Relaxed structures: P63cm YInO3(10-10) on P42/mnm TiO2(110)

1 cell of YInO3(10-10) on 4 of TiO2(110), with [1-210] along [1-10]; the film is strained by +3.4% and −3.5% in the plane and +0.3% along its normal. The learned potential PET-MAD placed the film on the substrate, for up to three pairs of terminations. DFT then relaxed up to 6 Å on each side of the interface, with the rest of the substrate held and the rest of the film rigid, and the same atoms of each slab alone.

The interface (24 In, 168 O, 48 Ti and 24 Y atoms), relaxed in r2SCAN+rVV10:
264
Lattice="0 6.4877 0 -11.8296 0 0 0 0 53.76" pbc="T T F"
O -11.819 6.484 6.627
O -8.862 6.484 6.627
O -5.905 6.484 6.627
O -2.947 6.484 6.627
Ti -10.333 0.003 7.689
Ti -7.375 0.003 7.689
Ti -4.418 0.003 7.689
Ti -1.461 0.003 7.689
O -10.346 2.026 7.755
O -7.389 2.026 7.755
O -4.431 2.026 7.755
O -1.474 2.026 7.755
O -10.345 4.46 7.761
O -7.387 4.46 7.761
O -4.43 4.46 7.761
O -1.473 4.46 7.761
Ti -11.826 3.245 8.083
Ti -8.869 3.245 8.083
Ti -5.911 3.245 8.083
Ti -2.954 3.245 8.083
O -8.872 0.003 9.166
O -5.915 0.003 9.166
O -2.957 0.003 9.166
O 0 0.003 9.166
O -8.872 3.242 9.88
O -5.915 3.242 9.88
O -2.957 3.242 9.88
O 0 3.242 9.88
Ti -11.818 6.487 11.018
Ti -8.861 6.487 11.018
Ti -5.903 6.487 11.018
Ti -2.946 6.487 11.018
O -10.351 1.298 11.127
O -7.394 1.298 11.127
O -4.436 1.298 11.127
O -1.479 1.298 11.127
O -10.352 5.187 11.126
O -7.394 5.187 11.126
O -4.437 5.187 11.126
O -1.48 5.187 11.126
Ti -10.351 3.243 11.238
Ti -7.394 3.243 11.238
Ti -4.437 3.243 11.238
Ti -1.479 3.243 11.238
O -8.872 3.244 12.414
O -5.915 3.244 12.414
O -2.957 3.244 12.414
O 0 3.244 12.414
O -8.872 0 13.118
O -5.915 0 13.118
O -2.957 0 13.118
O 0 0 13.118
Ti -10.351 0 14.388
Ti -7.394 0 14.388
Ti -4.436 0 14.388
Ti -1.479 0 14.388
O -10.351 1.974 14.388
O -7.394 1.974 14.388
O -4.436 1.974 14.388
O -1.479 1.974 14.388
Ti -8.872 3.244 14.388
Ti -5.915 3.244 14.388
Ti -2.957 3.244 14.388
Ti 0 3.244 14.388
O -10.351 4.514 14.388
O -7.394 4.514 14.388
O -4.436 4.514 14.388
O -1.479 4.514 14.388
O -8.872 0 15.658
O -5.915 0 15.658
O -2.957 0 15.658
O 0 0 15.658
O -8.872 3.244 16.362
O -5.915 3.244 16.362
O -2.957 3.244 16.362
O 0 3.244 16.362
Ti -8.872 0 17.632
Ti -5.915 0 17.632
Ti -2.957 0 17.632
Ti 0 0 17.632
O -10.351 1.27 17.632
O -7.394 1.27 17.632
O -4.436 1.27 17.632
O -1.479 1.27 17.632
Ti -10.351 3.244 17.632
Ti -7.394 3.244 17.632
Ti -4.436 3.244 17.632
Ti -1.479 3.244 17.632
O -10.351 5.218 17.632
O -7.394 5.218 17.632
O -4.436 5.218 17.632
O -1.479 5.218 17.632
O -8.872 3.244 18.901
O -5.915 3.244 18.901
O -2.957 3.244 18.901
O 0 3.244 18.901
O -8.872 0 19.605
O -5.915 0 19.605
O -2.957 0 19.605
O 0 0 19.605
Ti -10.332 0.028 20.785
Ti -4.417 6.475 20.785
Ti -7.275 0.022 20.945
O -10.328 1.965 20.896
O -7.393 1.979 20.894
O -4.438 1.974 20.895
O -1.48 1.971 20.855
Ti -2.941 3.208 20.897
Ti -8.855 3.271 20.896
Ti -5.918 3.262 20.892
Ti -0.004 3.256 20.892
O -10.354 4.513 20.894
O -7.394 4.517 20.853
O -4.415 4.522 20.895
O -1.477 4.51 20.894
Ti -1.36 6.479 20.946
O -2.943 0.043 22.146
O -0.01 0.013 22.149
O -8.857 6.44 22.144
O -5.923 6.477 22.148
O -0.042 3.165 22.834
O -5.955 3.322 22.834
O -2.922 3.214 22.879
O -8.836 3.276 22.878
Ti -2.982 0.045 23.928
Ti -8.896 6.44 23.925
Ti -10.425 3.135 23.989
Ti -4.51 3.356 23.992
O -10.333 1.19 24.247
O -7.465 1.25 24.213
O -4.409 1.301 24.198
O -10.324 5.184 24.195
O -1.551 5.235 24.221
O -4.421 5.297 24.253
Ti -7.492 3.222 24.355
Ti -1.577 3.264 24.358
Ti -5.891 0.147 24.512
O -1.575 1.228 24.536
O -7.491 5.256 24.541
Ti -11.803 6.343 24.509
O -5.855 3.198 25.334
O -11.768 3.287 25.334
O -8.94 3.162 25.448
O -3.026 3.32 25.451
O -5.915 0.172 26.284
O -11.817 6.321 26.281
In -1.528 0.961 27.095
In -7.441 5.5 27.091
Y -4.54 2.962 27.215
Y -10.45 3.493 27.218
O -3.502 0.994 27.314
O -9.415 5.46 27.32
O -0.635 2.606 27.843
O -6.55 3.858 27.85
O -9.386 2.102 28.612
O -3.474 4.354 28.611
O -7.006 0.089 28.937
In -7.311 2.225 28.916
In -1.397 4.233 28.912
O -1.092 6.367 28.936
Y -10.472 0.029 28.972
Y -4.559 6.427 28.972
O -5.219 2.069 29.16
O -11.133 4.387 29.162
O -3.437 0.816 30.733
In -1.401 1.059 30.693
O -1.811 3.193 30.748
In -7.316 5.393 30.691
O -9.35 5.641 30.734
O -11.178 1.292 30.756
Y -4.152 3.204 30.758
Y -10.067 3.255 30.76
O -7.728 3.258 30.757
O -5.263 5.168 30.757
O -5.269 2.233 32.409
O -11.185 4.242 32.404
O -7.006 0.015 32.55
In -1.403 4.302 32.548
In -7.319 2.14 32.555
O -1.092 6.443 32.551
Y -10.46 6.473 32.552
Y -4.545 6.481 32.552
O -9.357 2.035 32.71
O -3.44 4.394 32.704
O -3.44 1.15 34.216
O -9.358 5.278 34.212
In -1.403 1.059 34.371
Y -10.459 3.23 34.367
Y -4.546 3.237 34.369
O -1.089 3.199 34.368
O -7.006 3.259 34.37
In -7.319 5.385 34.365
O -11.184 0.997 34.515
O -5.269 5.478 34.513
O -5.273 1.971 36.185
In -7.322 2.135 36.184
O -9.356 2.307 36.186
O -3.444 4.112 36.184
In -1.407 4.297 36.184
O -11.184 4.497 36.184
O -1.77 6.424 36.184
Y -10.053 6.466 36.184
O -7.684 6.484 36.185
Y -4.138 6.47 36.185
O -11.185 0.998 37.853
O -5.269 5.477 37.857
In -1.403 1.058 37.996
Y -10.46 3.23 38.001
Y -4.545 3.237 38.001
O -1.092 3.199 38
O -7.006 3.258 37.998
In -7.319 5.384 38.004
O -3.44 1.15 38.153
O -9.357 5.279 38.159
O -9.358 2.034 39.661
O -3.44 4.394 39.665
O -7.006 0.015 39.819
In -7.319 2.141 39.813
In -1.403 4.303 39.82
O -1.089 6.442 39.817
Y -10.459 6.474 39.816
Y -4.546 6.48 39.818
O -5.269 2.234 39.961
O -11.184 4.241 39.963
O -3.444 0.868 41.633
In -1.407 1.053 41.632
O -11.184 1.254 41.633
Y -10.053 3.222 41.633
O -7.684 3.24 41.634
Y -4.138 3.226 41.634
O -1.77 3.18 41.632
O -5.273 5.215 41.634
In -7.322 5.379 41.633
O -9.356 5.55 41.635
O -5.264 2.218 43.306
O -11.181 4.225 43.305
In -7.31 2.125 43.443
In -1.396 4.31 43.439
Y -10.47 6.461 43.41
Y -4.557 6.47 43.413
O -7.01 6.465 43.468
O -1.091 6.461 43.465
O -9.347 2.049 43.616
O -3.433 4.395 43.612
O -3.457 1.185 45.077
O -9.373 5.257 45.074
In -1.386 1.128 45.284
O -6.956 3.214 45.274
O -1.044 3.227 45.274
In -7.302 5.311 45.284
O -11.149 0.981 45.383
Y -10.441 3.206 45.356
Y -4.525 3.235 45.361
O -5.234 5.46 45.386
Y -4.05 0.012 46.871
Y -9.963 6.428 46.867
In -7.296 1.872 46.96
O -9.284 2.156 47.031
O -3.368 4.284 47.035
In -1.381 4.568 46.963
O -1.815 0.15 47.073
O -5.301 1.818 47.14
O -11.214 4.624 47.142
O -7.728 6.289 47.074

The strained slab of P63cm YInO3(10-10) alone (24 In, 72 O and 24 Y atoms), relaxed in r2SCAN+rVV10:
120
Lattice="0 6.4877 0 -11.8296 0 0 0 0 33.6" pbc="T T F"
O -11.245 1.086 6.723
O -5.332 5.368 6.721
O -6.911 3.081 6.87
O -0.993 3.373 6.867
O -3.414 1.345 6.99
In -1.413 1.305 6.952
O -9.329 5.11 6.99
In -7.329 5.15 6.952
Y -10.55 3.214 7.064
Y -4.638 3.239 7.063
O -9.408 2.051 8.533
O -3.493 4.403 8.529
In -7.347 2.083 8.645
In -1.431 4.37 8.641
Y -10.451 6.467 8.585
Y -4.537 6.474 8.584
O -7.036 6.467 8.661
O -1.122 6.473 8.661
O -5.265 2.188 8.877
O -11.178 4.265 8.878
O -3.44 0.879 10.479
In -1.405 1.073 10.488
O -11.18 1.24 10.468
Y -10.047 3.223 10.521
O -7.685 3.228 10.466
Y -4.132 3.231 10.519
O -1.767 3.22 10.457
O -5.265 5.216 10.467
In -7.319 5.376 10.487
O -9.352 5.576 10.479
O -11.18 4.24 12.148
O -5.264 2.231 12.152
O -7.001 0.013 12.293
In -7.314 2.139 12.299
In -1.398 4.301 12.291
O -1.087 6.441 12.295
Y -10.455 6.472 12.296
Y -4.54 6.479 12.296
O -3.435 4.392 12.448
O -9.352 2.033 12.454
O -3.435 1.149 13.96
O -9.353 5.276 13.956
In -1.398 1.058 14.115
Y -10.454 3.228 14.111
Y -4.541 3.235 14.113
O -1.085 3.197 14.112
O -7.001 3.257 14.114
In -7.314 5.383 14.108
O -11.179 0.996 14.258
O -5.264 5.476 14.256
O -5.268 1.97 15.929
In -7.317 2.134 15.928
O -9.351 2.305 15.93
O -3.439 4.111 15.928
In -1.401 4.295 15.927
O -11.18 4.496 15.928
O -1.765 6.422 15.927
Y -10.048 6.464 15.928
O -7.679 6.483 15.928
Y -4.133 6.468 15.928
O -11.18 0.996 17.597
O -5.264 5.475 17.601
In -1.398 1.057 17.74
Y -10.455 3.228 17.745
Y -4.54 3.235 17.745
O -1.087 3.197 17.744
O -7.001 3.257 17.742
In -7.314 5.383 17.748
O -3.435 1.148 17.897
O -9.352 5.277 17.903
O -9.353 2.032 19.404
O -3.435 4.392 19.409
O -7.001 0.013 19.563
In -7.314 2.139 19.557
In -1.398 4.301 19.563
O -1.085 6.441 19.561
Y -10.454 6.472 19.56
Y -4.541 6.479 19.562
O -5.264 2.233 19.705
O -11.179 4.239 19.707
O -3.439 0.867 21.377
In -1.401 1.051 21.376
O -11.18 1.252 21.377
Y -10.048 3.22 21.377
O -7.679 3.239 21.377
Y -4.133 3.225 21.377
O -1.765 3.178 21.376
O -5.268 5.214 21.377
In -7.317 5.377 21.377
O -9.351 5.549 21.379
O -5.259 2.216 23.05
O -11.176 4.223 23.049
In -7.305 2.123 23.187
In -1.391 4.309 23.183
Y -10.465 6.459 23.154
O -7.005 6.463 23.212
Y -4.552 6.468 23.157
O -1.086 6.46 23.209
O -9.342 2.048 23.36
O -3.428 4.393 23.356
O -3.452 1.183 24.82
O -9.368 5.256 24.818
In -1.381 1.126 25.028
O -6.951 3.212 25.018
O -1.039 3.225 25.018
In -7.297 5.309 25.028
O -11.144 0.979 25.127
Y -10.436 3.204 25.099
Y -4.52 3.234 25.105
O -5.229 5.458 25.13
Y -4.045 0.011 26.615
Y -9.958 6.427 26.611
In -7.291 1.87 26.703
In -1.376 4.566 26.706
O -1.81 0.149 26.817
O -9.279 2.155 26.775
O -3.363 4.282 26.779
O -7.723 6.287 26.818
O -5.296 1.817 26.884
O -11.209 4.622 26.885

The interface (24 In, 168 O, 48 Ti and 24 Y atoms), relaxed in r2SCAN+rVV10:
264
Lattice="0 6.4877 0 -11.8296 0 0 0 0 53.76" pbc="T T F"
O -11.819 6.484 6.529
O -8.862 6.484 6.529
O -5.905 6.484 6.529
O -2.947 6.484 6.529
Ti -10.333 0.003 7.591
Ti -7.375 0.003 7.591
Ti -4.418 0.003 7.591
Ti -1.461 0.003 7.591
O -10.346 2.026 7.657
O -7.389 2.026 7.657
O -4.431 2.026 7.657
O -1.474 2.026 7.657
O -10.345 4.46 7.663
O -7.387 4.46 7.663
O -4.43 4.46 7.663
O -1.473 4.46 7.663
Ti -11.826 3.245 7.985
Ti -8.869 3.245 7.985
Ti -5.911 3.245 7.985
Ti -2.954 3.245 7.985
O -8.872 0.003 9.068
O -5.915 0.003 9.068
O -2.957 0.003 9.068
O 0 0.003 9.068
O -8.872 3.242 9.782
O -5.915 3.242 9.782
O -2.957 3.242 9.782
O 0 3.242 9.782
Ti -11.818 6.487 10.92
Ti -8.861 6.487 10.92
Ti -5.903 6.487 10.92
Ti -2.946 6.487 10.92
O -10.351 1.298 11.029
O -7.394 1.298 11.029
O -4.436 1.298 11.029
O -1.479 1.298 11.029
O -10.352 5.187 11.028
O -7.394 5.187 11.028
O -4.437 5.187 11.028
O -1.48 5.187 11.028
Ti -10.351 3.243 11.14
Ti -7.394 3.243 11.14
Ti -4.437 3.243 11.14
Ti -1.479 3.243 11.14
O -8.872 3.244 12.316
O -5.915 3.244 12.316
O -2.957 3.244 12.316
O 0 3.244 12.316
O -8.872 0 13.02
O -5.915 0 13.02
O -2.957 0 13.02
O 0 0 13.02
Ti -10.351 0 14.29
Ti -7.394 0 14.29
Ti -4.436 0 14.29
Ti -1.479 0 14.29
O -10.351 1.974 14.29
O -7.394 1.974 14.29
O -4.436 1.974 14.29
O -1.479 1.974 14.29
Ti -8.872 3.244 14.29
Ti -5.915 3.244 14.29
Ti -2.957 3.244 14.29
Ti 0 3.244 14.29
O -10.351 4.514 14.29
O -7.394 4.514 14.29
O -4.436 4.514 14.29
O -1.479 4.514 14.29
O -8.872 0 15.56
O -5.915 0 15.56
O -2.957 0 15.56
O 0 0 15.56
O -8.872 3.244 16.264
O -5.915 3.244 16.264
O -2.957 3.244 16.264
O 0 3.244 16.264
Ti -8.872 0 17.534
Ti -5.915 0 17.534
Ti -2.957 0 17.534
Ti 0 0 17.534
O -10.351 1.27 17.534
O -7.394 1.27 17.534
O -4.436 1.27 17.534
O -1.479 1.27 17.534
Ti -10.351 3.244 17.534
Ti -7.394 3.244 17.534
Ti -4.436 3.244 17.534
Ti -1.479 3.244 17.534
O -10.351 5.218 17.534
O -7.394 5.218 17.534
O -4.436 5.218 17.534
O -1.479 5.218 17.534
O -8.872 3.244 18.804
O -5.915 3.244 18.804
O -2.957 3.244 18.804
O 0 3.244 18.804
O -8.872 0 19.508
O -5.915 0 19.508
O -2.957 0 19.508
O 0 0 19.508
Ti -4.464 0.029 20.659
O -7.393 1.966 20.744
Ti -1.44 6.481 20.673
Ti -7.471 0.009 20.799
O -10.368 1.96 20.793
O -4.427 1.959 20.783
O -1.478 1.956 20.773
Ti -11.825 3.222 20.818
Ti -8.853 3.223 20.822
Ti -5.911 3.265 20.817
O -10.357 4.52 20.8
O -7.392 4.523 20.782
O -4.445 4.536 20.796
O -1.472 4.53 20.756
Ti -10.276 6.459 20.822
Ti -2.939 3.262 20.854
O -8.865 0.015 22.033
O -5.922 0.044 22.04
O -2.928 6.474 22.067
O -0.022 6.465 22.081
O -8.841 3.197 22.731
O -5.967 3.197 22.73
O -2.914 3.273 22.728
O -0.05 3.241 22.759
Ti -5.909 0.05 23.838
Ti -11.789 6.425 23.896
Ti -2.969 6.48 23.86
Ti -10.334 3.163 23.968
Ti -4.443 3.272 23.993
O -4.416 1.24 24.081
O -10.367 5.211 24.125
O -7.336 5.256 24.121
O -4.452 5.265 24.064
O -10.375 1.201 24.174
O -1.472 1.209 24.22
Ti -7.363 3.289 24.207
O -7.323 1.254 24.331
Ti -1.444 3.186 24.26
O -1.482 5.247 24.335
Ti -8.863 6.421 24.508
O -3.047 3.193 25.211
O -8.936 3.295 25.248
O -11.744 3.197 25.293
O -5.85 3.35 25.27
O -8.767 6.422 26.242
O -11.398 5.634 27.065
O -3.575 5.661 27.106
In -7.345 1.197 27.158
O -5.37 1.397 27.175
Y -10.35 3.659 27.207
In -1.584 5.495 27.205
Y -4.168 3.319 27.286
O -1.898 3.496 27.523
O -8.356 2.794 27.82
O -11.248 2.336 28.705
O -5.483 4.303 28.757
O -7.222 0 28.932
Y -4.699 0.06 28.876
In -7.552 4.362 28.949
In -1.541 2.229 29.036
Y -10.723 0.133 29.053
O -1.262 0.141 29.056
O -9.624 4.691 29.105
O -3.623 2.114 29.181
O -3.652 5.343 30.612
In -7.522 1.144 30.733
O -9.57 1.269 30.659
Y -10.606 3.346 30.786
O -7.233 3.299 30.784
Y -4.77 3.302 30.779
O -1.191 3.348 30.803
In -1.625 5.453 30.799
O -5.478 1.07 30.906
O -11.391 5.584 30.936
O -7.886 0.043 32.589
Y -10.254 0.089 32.591
Y -4.339 0.086 32.59
O -1.97 0.104 32.59
O -11.388 2.079 32.591
In -1.607 2.243 32.59
O -3.642 2.414 32.592
O -9.56 4.22 32.59
In -7.522 4.404 32.589
O -5.47 4.605 32.59
O -5.47 1.105 34.259
O -11.384 5.584 34.263
In -7.519 1.166 34.402
Y -10.66 3.344 34.407
O -7.207 3.306 34.406
Y -4.746 3.337 34.407
O -1.292 3.366 34.404
In -1.605 5.492 34.41
O -9.556 1.257 34.559
O -3.643 5.386 34.565
O -3.644 2.141 36.067
O -9.556 4.501 36.071
Y -10.661 0.1 36.224
O -7.205 0.062 36.223
Y -4.745 0.093 36.222
O -1.292 0.122 36.225
In -1.605 2.248 36.219
In -7.519 4.41 36.225
O -11.384 2.342 36.367
O -5.47 4.348 36.369
O -9.56 0.976 38.039
In -7.522 1.16 38.038
O -5.47 1.361 38.039
Y -10.254 3.333 38.039
O -7.886 3.287 38.038
Y -4.339 3.329 38.039
O -1.97 3.348 38.039
O -11.388 5.323 38.039
In -1.607 5.486 38.038
O -3.642 5.658 38.041
O -11.384 2.34 39.712
O -5.47 4.349 39.708
Y -10.66 0.101 39.855
O -7.207 0.063 39.855
Y -4.746 0.093 39.855
O -1.292 0.122 39.853
In -1.605 2.248 39.858
In -7.519 4.41 39.851
O -3.643 2.142 40.014
O -9.556 4.501 40.008
O -9.556 1.258 41.519
O -3.644 5.385 41.515
In -7.519 1.166 41.674
Y -10.661 3.344 41.673
O -7.205 3.306 41.672
Y -4.745 3.337 41.671
O -1.292 3.366 41.674
In -1.605 5.492 41.668
O -5.47 1.104 41.818
O -11.384 5.585 41.816
Y -4.332 0.089 43.447
Y -10.246 0.097 43.451
O -7.886 0.088 43.51
O -1.974 0.092 43.501
O -11.385 2.082 43.502
In -1.608 2.237 43.476
O -3.64 2.44 43.494
O -9.556 4.234 43.492
In -7.522 4.43 43.475
O -5.471 4.592 43.501
O -5.468 1.127 45.094
O -11.384 5.544 45.095
In -7.548 1.238 45.33
O -7.236 3.338 45.301
O -1.318 3.335 45.3
In -1.635 5.433 45.326
O -9.611 1.27 45.444
Y -10.665 3.339 45.387
Y -4.75 3.333 45.385
O -3.697 5.402 45.439
Y -10.765 0.101 46.91
Y -4.845 0.083 46.908
O -3.621 1.978 46.995
In -1.623 2 47.004
O -9.535 4.697 46.997
In -7.536 4.672 47.007
O -7.116 0.26 47.117
O -1.207 6.41 47.115
O -11.462 2.229 47.253
O -5.545 4.443 47.251

The strained slab of P63cm YInO3(10-10) alone (24 In, 72 O and 24 Y atoms), relaxed in r2SCAN+rVV10:
120
Lattice="0 6.4877 0 -11.8296 0 0 0 0 33.6" pbc="T T F"
O -5.496 1.484 6.732
O -11.411 5.155 6.732
O -9.487 1.131 6.836
O -2.021 3.167 6.795
O -7.934 3.472 6.797
O -3.573 5.508 6.837
In -7.495 1.41 6.888
In -1.581 5.229 6.888
Y -10.17 3.348 6.99
Y -4.256 3.292 6.991
Y -10.637 0.088 8.505
Y -4.723 0.065 8.507
O -11.35 2.313 8.475
O -5.435 4.326 8.478
O -7.158 0.083 8.58
O -1.243 0.068 8.579
In -1.589 2.17 8.574
In -7.503 4.468 8.576
O -3.66 2.115 8.789
O -9.573 4.526 8.787
O -9.553 1.248 10.247
O -3.638 5.394 10.244
In -7.514 1.164 10.412
Y -10.667 3.325 10.445
O -7.207 3.314 10.391
Y -4.749 3.318 10.447
O -1.299 3.323 10.388
In -1.599 5.471 10.41
O -5.466 1.084 10.555
O -11.38 5.559 10.556
O -7.888 0.036 12.222
Y -10.256 0.082 12.223
Y -4.342 0.078 12.222
O -1.973 0.096 12.223
O -11.391 2.071 12.223
In -1.61 2.235 12.222
O -3.644 2.406 12.225
O -9.562 4.212 12.222
In -7.525 4.397 12.222
O -5.473 4.597 12.223
O -5.473 1.098 13.892
O -11.387 5.577 13.896
In -7.521 1.158 14.035
Y -10.663 3.337 14.039
O -7.21 3.299 14.039
Y -4.748 3.33 14.039
O -1.295 3.358 14.037
In -1.607 5.484 14.042
O -9.559 1.25 14.191
O -3.646 5.378 14.198
O -3.647 2.134 15.699
O -9.559 4.494 15.703
Y -10.664 0.093 15.856
O -7.207 0.055 15.856
Y -4.748 0.086 15.855
O -1.294 0.115 15.858
In -1.607 2.241 15.852
In -7.521 4.403 15.858
O -11.387 2.334 16
O -5.473 4.341 16.002
O -9.562 0.968 17.671
In -7.525 1.153 17.671
O -5.473 1.353 17.672
Y -10.256 3.326 17.672
O -7.888 3.28 17.671
Y -4.342 3.322 17.671
O -1.973 3.34 17.672
O -11.391 5.315 17.672
In -1.61 5.479 17.671
O -3.644 5.65 17.673
O -11.387 2.333 19.345
O -5.473 4.342 19.34
Y -10.663 0.093 19.488
O -7.21 0.055 19.487
Y -4.748 0.086 19.488
O -1.295 0.115 19.486
In -1.607 2.24 19.491
In -7.521 4.402 19.484
O -3.646 2.135 19.646
O -9.559 4.494 19.64
O -3.647 5.378 21.148
O -9.559 1.25 21.152
In -7.521 1.159 21.307
Y -10.664 3.336 21.305
O -7.207 3.299 21.304
Y -4.748 3.33 21.303
O -1.294 3.359 21.306
In -1.607 5.485 21.301
O -11.387 5.578 21.449
O -5.473 1.097 21.451
Y -10.248 0.089 23.084
O -7.888 0.08 23.143
Y -4.335 0.081 23.08
O -1.976 0.085 23.133
O -11.388 2.075 23.135
In -1.61 2.229 23.109
O -3.642 2.433 23.127
O -9.559 4.226 23.124
In -7.525 4.422 23.108
O -5.473 4.585 23.134
O -5.47 1.12 24.727
O -11.387 5.537 24.727
O -7.238 3.331 24.934
O -1.321 3.327 24.932
In -7.551 1.231 24.963
Y -10.667 3.331 25.02
Y -4.752 3.325 25.018
In -1.638 5.425 24.958
O -9.614 1.263 25.077
O -3.699 5.394 25.072
Y -10.768 0.093 26.543
Y -4.847 0.075 26.541
O -3.624 1.971 26.628
In -1.626 1.993 26.636
O -9.537 4.69 26.63
In -7.539 4.665 26.64
O -1.21 6.402 26.748
O -7.118 0.253 26.75
O -11.464 2.222 26.886
O -5.548 4.435 26.884
